Relaxed structures from a DFT study of an ordered monolayer of the alkyne C20H38 (R-C≡CH → RCC* + ½ H2, R = octadecyl) on bare Mo(110)

They can include metastable forms, forms that only their symmetry keeps from distorting, and reference structures, such as a clean host or a free molecule. Many lattices were held, and may come from another functional. Learned potentials proposed many of the starting structures, and made any amorphous part.

A slab (20 C, 37 H and 12 Mo atoms), relaxed in rev-vdW-DF2 with the first 6 atoms held:
69
Lattice="0.9076 5.1342 0 -3.6304 2.5671 0 0 0 54" pbc="T T F"
Mo -1.815 1.284 1
Mo -2.723 3.851 1
Mo 0 3.851 1
Mo 0 0 3.223
Mo -0.908 2.567 3.223
Mo -1.815 5.134 3.223
Mo -2.725 3.841 5.443
Mo 0.005 3.855 5.445
Mo -0.908 6.417 5.462
Mo -0.896 2.564 7.625
Mo -1.811 5.122 7.624
Mo 0.876 5.152 7.747
C -1.434 6.787 8.93
C -0.337 6.01 9.33
H -1.227 3.909 10.82
C -0.081 5.741 10.805
H -0.001 0.137 10.938
H -0.967 1.575 11.345
H -2.158 5.337 11.288
C -1.171 4.846 11.409
H -2.131 2.73 12.947
C -0.921 4.527 12.882
H 0.053 4.009 12.984
H -2.992 4.196 13.422
C -2.019 3.674 13.517
H -0.818 5.471 13.452
C -1.757 3.35 14.988
H -0.787 2.821 15.079
H -2.07 6.697 15.068
H -0.195 0.468 15.543
C -2.856 2.507 15.634
H -1.636 4.294 15.555
C -2.589 2.185 17.104
H -1.62 1.654 17.193
H -2.912 5.54 17.186
H -2.463 3.13 17.67
H -0.118 4.449 17.671
C -2.781 6.481 17.755
C -2.508 6.153 19.222
H -0.103 1.802 19.307
H -1.54 5.62 19.305
H -0.944 3.277 19.79
H -2.379 7.095 19.792
C 0.024 2.745 19.875
C 0.298 2.419 21.342
H -2.365 4.452 21.426
H -0.022 5.772 21.434
H -1.768 2.115 21.914
H 0.429 3.362 21.909
C -0.8 1.582 21.998
C -0.524 1.261 23.467
H -3.184 3.3 23.552
H -0.838 4.61 23.561
H -0.398 2.207 24.031
H -1.68 6.083 24.045
C -0.71 5.554 24.126
C -0.426 5.234 25.593
H -1.657 3.456 25.695
H 0.542 4.701 25.671
H -1.198 1.045 26.154
H -2.487 4.933 26.186
C -1.519 4.399 26.26
C -1.23 4.071 27.727
H -2.48 2.285 27.827
H -0.262 3.54 27.794
H -1.097 5.011 28.293
C -2.327 3.229 28.376
H -3.291 3.764 28.378
H -2.083 2.975 29.419

A slab (20 C, 37 H and 12 Mo atoms), relaxed in rev-vdW-DF2 with the first 6 atoms held:
69
Lattice="0.9076 5.1342 0 -3.6304 2.5671 0 0 0 54" pbc="T T F"
Mo -1.815 1.284 1
Mo -2.723 3.851 1
Mo 0 3.851 1
Mo 0 0 3.223
Mo -0.908 2.567 3.223
Mo -1.815 5.134 3.223
Mo -2.725 3.842 5.442
Mo 0.006 3.856 5.447
Mo -1.815 1.283 5.462
Mo -0.893 2.569 7.625
Mo -1.809 5.129 7.623
Mo -0.027 0.025 7.748
C -2.338 1.661 8.933
C -0.352 5.993 9.332
H -2.52 3.551 10.836
C -0.105 5.701 10.805
H 0.024 4.609 10.922
H 0.1 2.364 11.301
C 0.208 1.267 11.41
H -1.008 5.985 11.38
C -3.256 3.456 12.884
H -3.232 2.35 12.964
H -1.108 3.707 12.989
H -0.522 1.209 13.45
H -2.024 5.13 13.504
C -2.006 4.023 13.555
C -1.872 3.578 15.011
H -1.878 2.47 15.053
H 0.28 3.78 15.131
H -2.765 3.903 15.58
C -0.613 4.097 15.704
H -0.607 5.205 15.679
H -0.504 2.511 17.171
C -0.486 3.62 17.15
H -1.962 6.36 17.28
H -1.376 3.942 17.724
H -0.112 0.09 17.835
C -2.853 6.683 17.853
H -2.751 5.088 19.312
C -2.735 6.197 19.297
H -1.489 1.238 19.443
H 0 3.948 19.866
H -2.369 2.668 19.993
C -1.478 6.693 20.009
H -1.385 5.097 21.467
C -1.371 6.206 21.453
H -0.127 1.252 21.615
H -2.271 6.522 22.016
C -1.028 1.569 22.176
H -1.014 2.677 22.164
C -0.928 1.076 23.619
H -0.034 5.101 23.629
H -2.408 3.828 23.787
H -1.831 1.391 24.178
H 0.33 2.681 24.342
C -3.311 4.139 24.348
H -3.219 2.531 25.792
C -3.212 3.64 25.789
H -1.064 3.841 25.965
H -0.488 1.379 26.345
C -1.971 4.141 26.525
H -1.968 5.249 26.526
H -1.855 2.527 27.957
C -1.868 3.634 27.963
H 0.291 3.879 28.161
H -2.781 3.922 28.518
C -0.633 4.161 28.692
H -0.652 5.263 28.754
H -0.565 3.77 29.719

A slab (20 C, 37 H and 12 Mo atoms), relaxed in rev-vdW-DF2 with the first 6 atoms held:
69
Lattice="0.9076 5.1342 0 -3.6304 2.5671 0 0 0 54" pbc="T T F"
Mo -1.815 1.284 1
Mo -2.723 3.851 1
Mo 0 3.851 1
Mo 0 0 3.223
Mo -0.908 2.567 3.223
Mo -1.815 5.134 3.223
Mo -2.721 3.859 5.446
Mo -0.915 6.411 5.443
Mo 0 3.852 5.462
Mo -0.002 0.013 7.628
Mo -0.917 2.572 7.619
Mo -1.782 5.119 7.748
C 0.527 3.479 8.933
C -0.587 4.231 9.331
C -0.949 4.37 10.801
H -1.237 6.515 10.83
H -2.025 4.141 10.914
H -0.516 0.868 11.31
H -0.393 3.607 11.38
C -0.684 5.751 11.408
H -2.167 5.462 12.947
C -1.108 5.783 12.878
H -2.459 2.765 13.006
H -0.53 5.027 13.444
H -0.817 2.343 13.509
C -1.872 2.008 13.561
C -2.327 1.98 15.019
H -2.466 6.749 15.066
H -2.843 4.077 15.17
H -1.727 1.234 15.577
C -2.239 3.332 15.724
H -1.194 3.702 15.684
H -0.114 0.336 17.218
C -2.703 3.282 17.179
H 0.387 2.806 17.337
H -2.095 2.542 17.734
C -2.633 4.632 17.89
H -1.592 5.014 17.851
C -3.096 4.576 19.345
H -0.505 1.625 19.385
H -0.011 4.098 19.505
H -2.483 3.837 19.898
H -1.99 6.31 20.019
C -3.029 5.926 20.058
C 0.137 3.302 21.513
H -0.902 2.917 21.552
H -0.41 5.39 21.669
H -2.88 5.131 22.067
H -3.297 2.47 22.186
C 0.202 4.653 22.224
H -1.302 4.214 23.718
C -0.263 4.598 23.679
H -1.715 1.553 23.839
H 0.349 3.859 24.233
C -1.104 0.814 24.392
H -0.064 1.197 24.356
C -0.663 5.887 25.846
H -1.705 5.509 25.88
H -2.1 2.845 26.019
H -0.057 5.14 26.395
H -0.454 2.473 26.539
C -1.497 2.097 26.569
C -1.97 2.034 28.022
H -2.107 6.804 28.046
H -2.473 4.148 28.219
H -1.375 1.279 28.568
C -1.876 3.38 28.739
H -0.834 3.741 28.769
H -2.239 3.317 29.776

A slab (40 C, 74 H and 28 Mo atoms), relaxed in rev-vdW-DF2 with the first 14 atoms held:
142
Lattice="0 7.7012 0 -6.3532 2.5671 0 0 0 54" pbc="T T F"
Mo -1.815 1.284 1
Mo -5.446 3.851 1
Mo -2.723 3.851 1
Mo 0 3.851 1
Mo -3.63 6.418 1
Mo -0.908 6.418 1
Mo -4.538 8.985 1
Mo 0 0 3.223
Mo -3.63 2.567 3.223
Mo -0.908 2.567 3.223
Mo -4.538 5.134 3.223
Mo -1.815 5.134 3.223
Mo -5.446 7.701 3.223
Mo -2.723 7.701 3.223
Mo -1.793 1.313 5.425
Mo -5.446 3.836 5.433
Mo -3.62 6.432 5.438
Mo -0.935 6.401 5.422
Mo -2.746 3.865 5.499
Mo -6.335 6.412 5.498
Mo -4.543 8.984 5.47
Mo -6.351 2.589 7.566
Mo -2.763 7.709 7.605
Mo -3.545 2.539 7.687
Mo -0.931 2.54 7.683
Mo -1.764 5.113 7.685
Mo -5.478 7.726 7.651
Mo -4.607 5.171 7.78
C -4.887 3.346 8.929
C -3.007 6.067 8.968
C -6.017 4.097 9.294
C -4.132 6.869 9.251
H -6.18 8.624 10.128
H -0.34 4.393 10.433
H -1.774 2.881 10.664
C -4.561 7.278 10.655
H -2.068 1.151 10.798
C -6.331 4.218 10.781
C -6.01 7.749 10.795
H -3.889 8.1 10.964
C -1.416 1.963 11.171
H -5.658 4.983 11.212
H -6.031 3.265 11.262
H -4.361 6.443 11.354
H -1.798 6.773 11.834
H -2.127 5.047 11.981
C -0.038 5.566 12.226
C -1.527 5.871 12.416
H -5.795 9.008 12.547
C -1.557 2.103 12.687
H -3.39 3.26 12.657
H -3.625 1.517 12.774
H -6.103 7.306 12.905
H -0.908 2.926 13.044
C -2.992 2.345 13.141
H -1.172 1.185 13.174
H -3.746 7.171 13.639
H -3.962 5.417 13.692
C -1.902 6.058 13.89
C -3.398 6.254 14.151
H -1.344 6.918 14.306
H -1.554 5.173 14.458
H -5.076 3.433 14.575
C -3.15 2.448 14.657
H -5.159 9.375 14.704
H -2.577 3.315 15.039
H -2.699 1.553 15.132
C -4.612 2.56 15.079
H -5.673 7.31 15.398
H -5.758 5.547 15.494
C -3.747 6.342 15.639
C -5.25 6.433 15.924
H -3.237 7.218 16.084
H -3.334 5.457 16.161
H -0.47 0.925 16.411
C -4.831 2.67 16.585
H -0.422 6.868 16.583
C -6.313 2.669 16.953
H -4.347 3.587 16.97
H -4.325 1.824 17.093
H -1.213 4.796 17.17
H -1.181 3.037 17.339
C -5.578 6.535 17.416
C -0.725 3.97 17.724
H -5.118 7.453 17.83
H -5.101 5.691 17.953
H -2.251 0.978 18.218
C -0.232 0.239 18.447
H -2.142 6.927 18.424
H -6.154 3.755 18.819
C -1.721 7.886 18.783
H -3.058 4.856 18.982
H -6.056 9.7 18.993
H -2.955 3.103 19.181
C -1.037 4.111 19.216
C -2.531 4.06 19.544
H -0.611 5.062 19.592
H -0.515 3.308 19.775
H -4.044 8.765 20.029
H -3.922 7.014 20.234
C -2.019 8.044 20.272
H -1.606 1.305 20.632
C -3.51 7.976 20.596
H -4.861 4.932 20.817
H -1.484 7.256 20.838
H -4.734 3.181 21.022
C -2.829 4.214 21.037
C -4.319 4.144 21.378
H -2.415 5.176 21.397
H -2.291 3.426 21.6
H -5.838 8.858 21.856
H -5.718 7.105 22.037
C -3.814 8.131 22.085
H -3.4 1.391 22.447
C -5.304 8.061 22.412
H -3.278 7.342 22.649
H -0.286 2.455 22.675
H -0.159 0.703 22.867
C -4.607 4.301 22.872
C -6.092 4.23 23.226
H -4.191 5.264 23.226
H -4.062 3.514 23.432
H -1.273 6.379 23.702
H -1.167 4.621 23.822
C -5.606 8.195 23.904
C -0.745 5.56 24.23
H -5.189 9.149 24.281
H -2.06 2.555 24.545
H -5.075 7.395 24.455
H -1.95 0.794 24.746
C -0.017 1.81 24.723
C -1.507 1.752 25.062
H -5.943 5.331 25.08
H -5.832 3.581 25.271
H -3.082 6.42 25.554
H -2.992 4.648 25.672
C -1.049 5.644 25.727
C -2.545 5.587 26.039
H -1.685 1.866 26.143
H -0.619 6.578 26.133
H -0.53 4.818 26.247
H -2.737 5.651 27.121

A slab (40 C, 74 H and 28 Mo atoms), relaxed in rev-vdW-DF2 with the first 14 atoms held:
142
Lattice="4.538 10.2683 0 -3.6304 2.5671 0 0 0 54" pbc="T T F"
Mo -1.815 1.284 1
Mo -2.723 3.851 1
Mo 0 3.851 1
Mo -0.908 6.418 1
Mo 1.815 6.418 1
Mo 0.908 8.985 1
Mo 3.63 8.985 1
Mo 0 0 3.223
Mo -0.908 2.567 3.223
Mo -1.815 5.134 3.223
Mo 0.908 5.134 3.223
Mo 0 7.701 3.223
Mo 2.723 7.701 3.223
Mo 1.815 10.268 3.223
Mo -0.002 3.85 5.388
Mo -2.711 3.859 5.492
Mo -0.92 6.41 5.486
Mo 1.814 6.426 5.461
Mo 0.895 8.974 5.458
Mo 3.648 8.997 5.458
Mo 2.726 11.544 5.465
Mo -0.873 2.584 7.649
Mo -1.818 5.132 7.584
Mo 0.866 5.109 7.634
Mo 2.699 7.725 7.643
Mo 1.841 10.243 7.645
Mo -3.568 2.529 7.769
Mo -0.062 7.736 7.76
C -1.252 0.904 8.948
C 1.251 6.785 8.927
C -2.32 1.72 9.341
C 2.329 5.978 9.322
H -1.872 6.173 10.737
H 3.556 8.921 10.698
C -2.612 2.025 10.808
C -1.103 8.205 10.793
H -2.894 3.09 10.897
H 0.519 4.852 10.931
H -0.066 7.877 10.975
C 1.538 4.561 11.257
H -1.69 1.876 11.402
H 2.354 6.553 11.386
H 1.116 10.365 11.379
C 0.797 11.426 11.379
H 2.022 8.426 12.644
H -0.558 3.85 12.79
C 1.535 4.362 12.773
C 4.001 9.284 12.787
H 3.671 10.342 12.76
H 0.514 2.445 12.878
H -1.126 6.509 13.107
C 0.381 3.481 13.251
H 1.445 5.354 13.26
H 3.221 7.363 13.395
C 2.876 8.414 13.35
H 1.242 11.819 13.471
H 0.408 7.952 14.547
H -1.924 3.168 14.679
C 2.378 8.832 14.734
H 2.016 9.878 14.699
C 0.209 3.475 14.769
H -0.999 1.682 14.943
H 0.168 4.525 15.125
C -1.056 2.751 15.229
H 1.099 3.024 15.252
H 1.618 6.876 15.257
C 1.261 7.925 15.254
H 3.223 8.822 15.45
H -1.252 7.54 16.463
H -3.461 2.656 16.574
C -1.318 2.869 16.729
C 0.77 8.287 16.655
H 0.449 9.348 16.671
H 1.929 11.409 16.897
H -1.338 3.942 17.009
H -0.092 6.341 17.049
C -0.383 7.407 17.137
C -2.63 2.217 17.161
H -0.475 2.424 17.294
H 1.614 8.212 17.369
H 0.737 4.584 18.38
H 3.09 9.885 18.457
C -0.809 7.693 18.577
C -2.933 2.368 18.65
H 2.602 6.208 18.686
H 0.289 10.927 18.792
H -2.946 3.445 18.914
H -1.842 5.81 18.851
C 1.6 4.322 19.022
C 3.906 9.436 19.057
H -2.112 1.921 19.245
H 0.04 7.485 19.258
H -0.894 4.17 20.285
H 1.436 9.391 20.328
C 1.227 4.544 20.488
C 3.581 9.584 20.542
H 0.056 2.735 20.685
H 1.102 5.63 20.673
H 2.271 7.87 20.667
H 3.564 10.66 20.809
C -0.049 3.816 20.907
C 2.25 8.946 20.934
H -1.564 6.789 21.134
H 0.765 11.705 21.145
H -2.529 3.692 22.182
H -0.226 8.861 22.201
C -0.395 3.997 22.384
C 1.917 9.091 22.417
H -1.62 2.223 22.558
H -0.475 5.08 22.61
H 0.633 7.357 22.554
H 1.885 10.167 22.682
C -1.693 3.303 22.796
C 0.595 8.435 22.811
H 0.439 3.619 23.006
H 2.737 8.657 23.022
H -0.532 0.601 24.09
H 1.755 5.736 24.091
C -2.026 3.474 24.277
C 0.262 8.589 24.294
H -2.098 4.555 24.512
H -0.979 6.826 24.465
H 0.206 9.667 24.545
H 1.287 11.969 24.46
C -3.321 2.781 24.698
C -1.042 7.907 24.704
H -1.188 3.086 24.888
H 1.095 8.181 24.899
H 0.112 5.147 25.989
H 2.375 10.286 26.005
C -0.019 0.383 26.182
C 2.253 5.51 26.186
H -0.109 1.462 26.412
H 1.055 3.705 26.427
H 2.166 6.589 26.416
H 3.325 8.843 26.424
C 0.966 4.793 26.589
C 3.236 9.93 26.594
H -2.801 2.58 26.787
H -0.533 7.703 26.796
H 0.721 4.954 27.65
H 3.002 10.084 27.659

A slab (40 C, 74 H and 28 Mo atoms), relaxed in rev-vdW-DF2 with the first 14 atoms held:
142
Lattice="4.538 10.2683 0 -3.6304 2.5671 0 0 0 54" pbc="T T F"
Mo -1.815 1.284 1
Mo -2.723 3.851 1
Mo 0 3.851 1
Mo -0.908 6.418 1
Mo 1.815 6.418 1
Mo 0.908 8.985 1
Mo 3.63 8.985 1
Mo 0 0 3.223
Mo -0.908 2.567 3.223
Mo -1.815 5.134 3.223
Mo 0.908 5.134 3.223
Mo 0 7.701 3.223
Mo 2.723 7.701 3.223
Mo 1.815 10.268 3.223
Mo -2.69 3.871 5.423
Mo 1.821 6.422 5.413
Mo 2.719 11.542 5.432
Mo 0.006 3.847 5.463
Mo -0.894 6.434 5.495
Mo 0.903 8.984 5.495
Mo 3.626 8.999 5.455
Mo -0.913 2.54 7.623
Mo -0.043 7.754 7.632
Mo 4.517 10.26 7.628
Mo 0.938 5.125 7.652
Mo 2.654 7.684 7.674
Mo 1.753 10.275 7.697
Mo -1.771 5.073 7.761
C 0.551 3.443 8.938
C 3.362 9.365 9.004
C -0.564 4.192 9.331
C 2.194 8.823 9.472
H -0.498 8.723 10.434
H -3.019 3.7 10.536
H -1.926 2.348 10.846
C -0.959 4.292 10.798
H 0.278 7.162 10.78
C 1.626 8.856 10.86
H -1.223 5.339 11.028
C -2.15 3.393 11.146
C 0.255 8.227 11.085
H 1.597 9.914 11.195
H -0.093 4.016 11.429
H 2.36 8.36 11.528
H 1.328 5.725 12.275
H 3.537 10.835 12.343
C -2.514 3.447 12.628
H -1.568 6.719 12.603
C -0.157 8.355 12.553
H 0.817 11.916 12.639
H -0.127 9.426 12.842
H -2.622 4.506 12.937
C 2.098 5.221 12.889
C -0.18 0.141 12.952
H -1.687 3.035 13.238
H 0.605 7.859 13.186
H -0.402 5.232 14.122
H 1.851 10.274 14.16
H 0.382 3.678 14.422
C 1.745 5.352 14.371
C 3.987 10.481 14.432
H 2.69 8.748 14.466
H -0.593 1.276 14.743
C 0.39 4.745 14.723
H 1.758 6.422 14.661
C 2.655 9.814 14.767
H -1.097 7.435 14.979
H 1.162 12.59 15.038
H -2.104 4.686 15.951
H 0.152 9.748 15.986
H -1.292 3.144 16.242
C 0.039 4.847 16.206
C 2.294 9.914 16.247
H 0.963 8.209 16.295
H 0.029 5.913 16.511
H 2.278 10.981 16.548
C -1.305 4.209 16.551
C 0.95 9.276 16.592
H 0.838 4.37 16.808
H 3.091 9.443 16.855
H -0.17 1.551 17.776
H 2.081 6.651 17.817
C -1.659 4.299 18.034
H -2.976 2.584 18.077
H -0.737 7.68 18.129
C 0.593 9.384 18.073
H -1.678 5.364 18.342
C -2.998 3.651 18.379
C -0.751 8.749 18.424
H 0.58 10.452 18.369
H -0.856 3.828 18.634
H 1.392 8.915 18.68
H 2.675 11.261 19.61
H 0.383 6.108 19.658
C 0.279 1.183 19.862
C 2.526 6.291 19.906
H 3.504 9.732 19.926
H 1.208 4.577 19.971
H 0.256 2.25 20.161
H 2.507 7.36 20.2
C 3.48 10.802 20.216
C 1.188 5.647 20.263
H -2.547 3.287 20.465
H -0.301 8.396 20.511
H -1.301 5.551 21.517
H 0.989 10.705 21.468
C 0.842 5.761 21.746
C 3.132 10.918 21.699
H -0.456 4.033 21.845
H 1.835 9.189 21.798
H -1.436 1.72 21.984
H 0.815 6.832 22.033
C -0.486 5.107 22.121
C 1.804 10.262 22.073
H 1.656 5.311 22.348
H 3.945 10.469 22.303
H 0.67 2.418 23.403
H 2.957 7.576 23.355
C -0.819 5.24 23.606
C 1.469 10.395 23.558
H -2.083 3.491 23.75
H 0.202 8.647 23.698
H 1.425 11.469 23.826
H -0.863 6.315 23.874
C -2.131 4.568 24.007
C 0.156 9.724 23.958
H 0.008 4.814 24.206
H 2.296 9.968 24.158
H -0.979 1.825 25.302
H 1.308 6.987 25.255
C -0.172 9.871 25.445
C -2.46 4.719 25.493
H -0.056 0.361 25.706
H 1.1 3.228 25.741
H 2.225 5.517 25.652
H 3.392 8.379 25.696
C 2.159 6.602 25.84
C -0.126 1.447 25.889
H 0.667 9.471 26.044
H -1.62 4.324 26.094
H 1.926 6.742 26.907
H -0.361 1.591 26.955

A slab (28 Mo atoms), relaxed in rev-vdW-DF2 with the first 14 atoms held:
28
Lattice="4.538 10.2683 0 -3.6304 2.5671 0 0 0 54" pbc="T T F"
Mo -1.815 1.284 1
Mo -2.723 3.851 1
Mo 0 3.851 1
Mo -0.908 6.418 1
Mo 1.815 6.418 1
Mo 0.908 8.985 1
Mo 3.63 8.985 1
Mo 0 0 3.223
Mo -0.908 2.567 3.223
Mo -1.815 5.134 3.223
Mo 0.908 5.134 3.223
Mo 0 7.701 3.223
Mo 2.723 7.701 3.223
Mo 1.815 10.268 3.223
Mo -1.815 1.284 5.461
Mo -2.723 3.85 5.46
Mo 0 3.851 5.461
Mo -0.908 6.418 5.461
Mo 1.815 6.418 5.46
Mo 0.907 8.985 5.461
Mo 3.631 8.985 5.461
Mo -3.629 2.568 7.604
Mo -0.907 2.567 7.605
Mo -1.815 5.134 7.603
Mo 0.907 5.136 7.605
Mo -0.001 7.701 7.604
Mo 2.722 7.703 7.604
Mo 1.816 10.267 7.604

A slab (20 C, 37 H and 16 Mo atoms), relaxed in rev-vdW-DF2 with the first 8 atoms held:
73
Lattice="-5.4456 0 0 -0.9076 -5.1342 0 0 0 54" pbc="T T F"
Mo -5.446 -3.851 1
Mo -2.723 -3.851 1
Mo -3.63 -1.284 1
Mo -0.908 -1.284 1
Mo -4.538 -2.567 3.223
Mo -1.815 -2.567 3.223
Mo -2.723 0 3.223
Mo 0 0 3.223
Mo -3.623 -1.303 5.44
Mo -0.896 -1.267 5.445
Mo -5.442 -3.852 5.489
Mo -2.719 -3.853 5.465
Mo -3.621 -5.133 7.643
Mo -1.79 -2.597 7.644
Mo -4.556 -2.514 7.691
Mo -5.434 -0.033 7.652
C -3.277 -3.475 8.96
C -2.132 -4.233 9.27
H -5.379 -1.275 10.246
C -1.59 -4.422 10.686
H -6.087 -3.856 10.738
C -0.397 -0.737 11.103
H -1.349 -1.269 11.304
H -2.277 -3.95 11.414
H -4.31 -2.862 11.907
H -3.935 -0.349 12.017
C -4.896 -0.823 12.302
C -4.63 -2.253 12.776
H -5.575 -2.708 13.135
H -5.29 -0.222 13.146
H -3.085 -4.429 13.548
H -2.614 -1.938 13.492
C -3.571 -2.344 13.877
C -3.347 -3.766 14.397
H -3.854 -1.687 14.723
H -4.299 -4.164 14.8
H -1.308 -3.474 15.064
H -0.887 -0.821 15.138
C -2.262 -3.867 15.471
C -1.136 -0.156 15.989
H -2.518 -3.203 16.321
H -2.088 -0.546 16.401
H -5.445 -5.007 16.644
H -5.017 -2.351 16.703
C -5.489 -0.267 17.054
C -5.27 -1.695 17.559
H -1.201 -4.744 17.91
H -0.777 -2.089 17.965
H -3.228 -1.415 18.222
H -3.709 -3.894 18.277
C -4.18 -1.809 18.627
C -3.962 -3.237 19.132
H -4.913 -3.631 19.541
H -4.433 -1.153 19.483
H -1.918 -2.957 19.789
H -1.484 -0.3 19.864
C -2.871 -3.348 20.199
C -2.653 -4.773 20.713
H -3.121 -2.685 21.05
H -2.7 -0.033 21.114
H -6.064 -4.477 21.382
H -5.635 -1.828 21.468
C -1.57 -4.871 21.789
C -0.436 -1.156 22.314
H -1.832 -4.206 22.635
H -1.38 -1.546 22.742
H -3.833 -0.857 22.937
H -4.298 -3.354 23.073
C -4.775 -1.244 23.368
C -4.554 -2.662 23.892
H -5.02 -0.57 24.21
H -5.465 -3.052 24.377
H -3.739 -2.7 24.632

A slab (20 C, 37 H and 16 Mo atoms), relaxed in rev-vdW-DF2 with the first 8 atoms held:
73
Lattice="5.4456 0 0 -1.8152 5.1342 0 0 0 54" pbc="T T F"
Mo 0.908 1.284 1
Mo 3.63 1.284 1
Mo 0 3.851 1
Mo 2.723 3.851 1
Mo 0 0 3.223
Mo 2.723 0 3.223
Mo -0.908 2.567 3.223
Mo 1.815 2.567 3.223
Mo 2.726 3.843 5.402
Mo 0.908 1.28 5.458
Mo 3.626 1.284 5.491
Mo -0.001 3.853 5.49
Mo 0.939 5.108 7.633
Mo 3.61 5.122 7.639
Mo 1.827 2.587 7.653
Mo 4.504 2.593 7.691
C 0.365 1.674 8.955
C 1.48 0.861 9.203
H 3.727 4.23 10.438
H 0.873 4.672 10.428
C 1.883 0.291 10.557
H 2.309 1.096 11.187
C -1.152 4.779 11.223
H -0.018 0.447 11.57
H -0.281 2.942 11.942
H 2.61 2.96 12.167
C -0.855 3.797 12.352
C 3.287 3.296 12.978
H -0.214 4.261 13.126
H 3.95 1.305 13.507
H 2.766 4.147 13.459
H 1.445 1.385 13.766
C 3.451 2.167 13.993
C 2.115 1.716 14.584
H 4.128 2.49 14.807
H 1.609 2.586 15.047
H 0.938 4.863 15.164
H -1.571 4.942 15.375
C 2.244 0.601 15.621
C 0.9 0.158 16.197
H 2.906 0.938 16.442
H 0.384 1.035 16.636
H -0.271 3.322 16.82
H 2.658 3.392 16.991
C -0.795 4.197 17.255
C 3.302 3.75 17.818
H -0.149 4.551 18.081
H 2.777 4.626 18.247
H 3.945 1.784 18.454
H 1.426 1.854 18.61
C 3.417 2.66 18.882
C 2.066 2.214 19.439
H 4.058 3.019 19.71
H 1.538 3.091 19.864
H 2.701 0.247 20.082
H 0.183 0.323 20.242
C 2.177 1.127 20.507
C 0.825 0.687 21.068
H 2.82 1.487 21.333
H 0.3 1.569 21.487
H -0.367 3.854 21.717
H 2.558 3.966 21.889
C -0.881 4.739 22.142
C 3.212 4.314 22.712
H -0.231 5.099 22.962
H 4.519 0.064 23.147
H 3.821 2.338 23.341
H 1.286 2.446 23.524
C 3.311 3.219 23.776
C 1.948 2.805 24.329
H 3.961 3.568 24.6
H 1.442 3.658 24.812
H 2.037 2.001 25.077

A slab (20 C, 37 H and 16 Mo atoms), relaxed in rev-vdW-DF2 with the first 8 atoms held:
73
Lattice="3.6304 5.1342 0 -3.6304 2.5671 0 0 0 54" pbc="T T F"
Mo -1.815 1.284 1
Mo 0.908 1.284 1
Mo 0 3.851 1
Mo 2.723 3.851 1
Mo 0 0 3.223
Mo -0.908 2.567 3.223
Mo 1.815 2.567 3.223
Mo 0.908 5.134 3.223
Mo -0.902 6.42 5.4
Mo -2.721 3.851 5.453
Mo 0.004 3.855 5.483
Mo 1.812 6.411 5.489
Mo 1.821 2.597 7.623
Mo 0.941 5.112 7.582
Mo 3.611 5.12 7.647
Mo -0.956 2.598 7.759
C 0.375 1.675 8.931
C -2.144 3.49 9.326
H 0.197 4.285 10.343
C -1.71 3.379 10.783
H -1.342 2.357 10.979
H -0.992 5.419 11.004
C -0.6 4.387 11.109
H -2.58 3.556 11.446
H 1.906 5.115 11.957
C 0.023 4.192 12.489
H 0.411 3.158 12.568
H 0.759 6.215 12.734
C 1.154 5.181 12.77
H -0.756 4.286 13.271
H 0.084 0.764 13.611
H 2.244 3.912 14.141
C 1.839 4.942 14.115
C -0.672 0.801 14.421
H -1.079 1.832 14.408
H 1.08 4.987 14.922
H -1.744 4.076 15.279
C 0.012 0.54 15.761
H 0.422 7.212 15.771
H 0.715 2.563 16.079
C -2.505 4.101 16.085
H -0.748 0.567 16.568
H 0.05 4.803 16.945
H -1.414 2.805 17.432
C -1.824 3.834 17.426
H -1.121 5.856 17.747
C -0.71 4.827 17.751
H -2.585 3.859 18.232
H 1.851 5.522 18.614
H 0.382 3.529 19.096
C -0.028 4.558 19.091
C 1.088 5.55 19.418
H 0.679 6.58 19.41
H -0.787 4.584 19.898
H 0.019 1.1 20.299
H 2.168 4.25 20.77
C 1.763 5.28 20.762
C -0.751 1.134 21.095
H -1.155 2.166 21.08
H 0.998 5.309 21.563
H -1.819 4.367 22.001
C -0.091 0.866 22.447
H -3.322 2.4 22.461
C 1.03 1.847 22.787
H 0.636 2.881 22.757
H -0.861 0.902 23.242
H -0.034 5.1 23.729
H -1.561 3.123 24.175
C -1.957 4.156 24.15
H 2.41 3.614 24.495
C -0.841 5.145 24.482
H 0.892 1.634 24.932
H -0.391 4.939 25.466
